Relaxed structures: P4/nmm Bi2OS2(001) on R-3m Al4C3(0001)

3 cells of Bi2OS2(001) on 5 of Al4C3(0001), with [110] along [10-10]; the film is strained by +3.2% and −0.7% in the plane and −0.7% along its normal. The learned potential PET-MAD placed the film on the substrate, for up to three pairs of terminations. DFT then relaxed up to 6 Å on each side of the interface, with the rest of the substrate held and the rest of the film rigid, and the same atoms of each slab alone.

The interface (60 Al, 24 Bi, 45 C, 12 O and 24 S atoms), relaxed in r2SCAN+rVV10:
165
Lattice="0 5.7685 0 -8.3261 -2.8842 0 0 0 64" pbc="T T F"
Al -4.997 -0.966 6.862
Al -6.662 1.918 6.862
Al -3.332 1.918 6.862
Al -0.002 1.918 6.862
Al -1.667 4.802 6.862
C -6.663 -0.005 7.098
C -3.332 -0.005 7.098
C -4.997 2.879 7.098
C -1.667 2.879 7.098
C -0.002 5.763 7.098
Al -6.659 -0.004 9.04
Al -3.329 -0.004 9.04
Al -8.324 2.881 9.04
Al -4.994 2.881 9.04
Al -1.663 2.881 9.04
C -4.996 -0.965 10.047
C -6.661 1.92 10.047
C -3.33 1.919 10.047
C 0 1.919 10.047
C -1.665 4.804 10.047
Al -6.66 -1.928 11.028
Al -8.325 0.957 11.028
Al -4.994 0.957 11.028
Al -1.664 0.957 11.028
Al -3.329 3.841 11.028
C -6.661 -1.923 12.938
C -4.996 0.961 12.938
C -1.665 0.961 12.938
C -3.33 3.846 12.938
C 0 3.846 12.938
Al -4.996 -0.961 13.275
Al -6.661 1.923 13.275
Al -3.33 1.923 13.275
Al 0 1.923 13.275
Al -1.665 4.807 13.275
Al -6.661 -1.923 15.093
Al -4.996 0.961 15.093
Al -1.665 0.961 15.093
Al -3.33 3.846 15.093
Al 0 3.846 15.093
C -4.996 -0.961 15.431
C -6.661 1.923 15.431
C -3.33 1.923 15.431
C 0 1.923 15.431
C -1.665 4.807 15.431
Al -4.996 -0.961 17.343
Al -6.661 1.923 17.343
Al -3.33 1.923 17.343
Al 0 1.923 17.343
Al -1.665 4.807 17.343
C -6.661 -1.923 18.334
C -4.996 0.961 18.334
C -1.665 0.961 18.334
C -3.33 3.846 18.334
C 0 3.846 18.334
Al -6.661 0 19.325
Al -3.33 0 19.325
Al 0 0 19.325
Al -4.996 2.884 19.325
Al -1.665 2.884 19.325
C -6.661 0 21.237
C -3.33 0 21.237
C 0 0 21.237
C -4.996 2.884 21.237
C -1.665 2.884 21.237
Al -6.661 -1.923 21.574
Al -4.996 0.961 21.574
Al -1.665 0.961 21.574
Al -3.33 3.846 21.574
Al 0 3.846 21.574
Al -6.661 0 23.393
Al -3.33 0 23.393
Al 0 0 23.393
Al -4.996 2.884 23.393
Al -1.665 2.884 23.393
C -6.661 -1.923 23.73
C -4.996 0.961 23.73
C -1.665 0.961 23.73
C -3.33 3.846 23.73
C 0 3.846 23.73
Al -6.671 -1.942 25.645
Al -8.316 0.941 25.645
Al -5.015 0.976 25.641
Al -1.644 0.974 25.641
Al -3.329 3.873 25.637
C -8.316 -2.878 26.648
C -6.67 0.006 26.647
C -3.329 0.005 26.611
C -5.01 2.888 26.627
C -1.649 2.887 26.629
Al -5.023 -0.951 27.606
Al -3.329 1.93 27.567
Al -1.635 4.817 27.609
Al -8.291 -0.965 27.694
Al -6.695 1.919 27.691
C -4.991 -0.958 29.53
C -3.329 1.915 29.481
C -1.667 4.811 29.535
C -6.668 1.949 29.649
C -8.315 -0.935 29.654
Al -3.33 0.004 29.659
Al -4.968 2.894 29.731
Al -1.691 2.894 29.738
Al -6.615 0.015 29.989
Al -0.039 0.013 29.994
S -6.131 0.018 32.607
S -0.484 0.009 32.611
Bi -3.305 -0.211 32.88
Bi -6.076 2.72 32.919
Bi -0.537 2.719 32.922
S -3.305 2.937 32.915
S -3.303 -0.02 35.364
S -6.106 2.818 35.414
S -0.5 2.817 35.417
Bi -6.08 -0.042 36.719
Bi -0.529 -0.042 36.719
Bi -3.304 2.842 36.719
O -7.467 -1.486 37.957
O -4.692 -1.489 37.956
O -7.467 1.396 37.956
O -4.692 1.398 37.957
O -1.917 1.396 37.956
O -1.916 4.282 37.957
Bi -3.296 -0.038 39.194
Bi -6.072 2.846 39.194
Bi -0.521 2.846 39.194
S -6.079 -0.048 40.534
S -0.528 -0.048 40.534
S -3.304 2.836 40.534
Bi -6.079 -0.052 43.036
Bi -0.529 -0.052 43.036
Bi -3.304 2.832 43.036
S -3.304 -0.038 43.372
S -6.08 2.846 43.372
S -0.529 2.846 43.372
S -6.079 -0.035 46.367
S -0.528 -0.035 46.367
S -3.303 2.849 46.367
Bi -3.303 -0.054 46.704
Bi -6.078 2.83 46.704
Bi -0.528 2.83 46.704
S -3.303 -0.047 49.207
S -6.078 2.837 49.207
S -0.528 2.837 49.207
Bi -6.08 -0.042 50.546
Bi -0.529 -0.042 50.546
Bi -3.304 2.842 50.546
O -7.467 -1.486 51.783
O -4.692 -1.489 51.783
O -7.467 1.396 51.783
O -4.692 1.398 51.783
O -1.917 1.396 51.783
O -1.916 4.282 51.783
Bi -3.296 -0.038 53.021
Bi -6.072 2.846 53.021
Bi -0.521 2.846 53.021
S -6.08 -0.052 54.339
S -0.529 -0.052 54.339
S -3.305 2.832 54.339
Bi -6.092 -0.105 56.822
Bi -0.541 -0.105 56.822
Bi -3.317 2.78 56.822
S -3.298 0.118 57.141
S -6.073 3.003 57.141
S -0.523 3.002 57.141

The strained slab of P4/nmm Bi2OS2(001) alone (24 Bi, 12 O and 24 S atoms), relaxed in r2SCAN+rVV10:
60
Lattice="0 5.7685 0 -8.3261 -2.8842 0 0 0 38.4" pbc="T T F"
S -6.071 0.149 6.93
S -0.517 0.147 6.926
S -3.293 3.032 6.93
Bi -6.073 2.801 7.25
Bi -0.522 2.799 7.248
Bi -3.298 -0.084 7.251
S -3.294 -0.02 9.735
S -6.069 2.861 9.733
S -0.52 2.861 9.732
Bi -6.073 -0.015 11.052
Bi -0.522 -0.015 11.052
Bi -3.297 2.869 11.052
O -7.46 -1.46 12.289
O -4.685 -1.462 12.289
O -7.461 1.422 12.289
O -4.685 1.425 12.289
O -1.91 1.422 12.289
O -1.91 4.309 12.289
Bi -3.289 -0.012 13.527
Bi -6.065 2.872 13.527
Bi -0.514 2.873 13.527
S -6.072 -0.022 14.866
S -0.521 -0.022 14.866
S -3.297 2.862 14.866
Bi -6.073 -0.025 17.369
Bi -0.522 -0.025 17.369
Bi -3.297 2.859 17.369
S -3.298 -0.012 17.704
S -6.073 2.873 17.704
S -0.522 2.873 17.704
S -6.072 -0.008 20.7
S -0.521 -0.008 20.7
S -3.297 2.876 20.7
Bi -3.296 -0.027 21.037
Bi -6.072 2.857 21.037
Bi -0.521 2.857 21.037
S -3.296 -0.021 23.539
S -6.072 2.863 23.539
S -0.521 2.863 23.539
Bi -6.073 -0.015 24.879
Bi -0.522 -0.015 24.879
Bi -3.297 2.869 24.879
O -7.46 -1.46 26.116
O -4.685 -1.462 26.116
O -7.461 1.422 26.116
O -4.685 1.425 26.116
O -1.91 1.422 26.116
O -1.91 4.309 26.116
Bi -3.289 -0.012 27.354
Bi -6.065 2.872 27.354
Bi -0.514 2.873 27.354
S -6.073 -0.026 28.672
S -0.523 -0.026 28.672
S -3.298 2.858 28.672
Bi -6.085 -0.078 31.155
Bi -0.535 -0.078 31.155
Bi -3.31 2.806 31.155
S -3.291 0.145 31.474
S -6.067 3.029 31.474
S -0.516 3.029 31.474
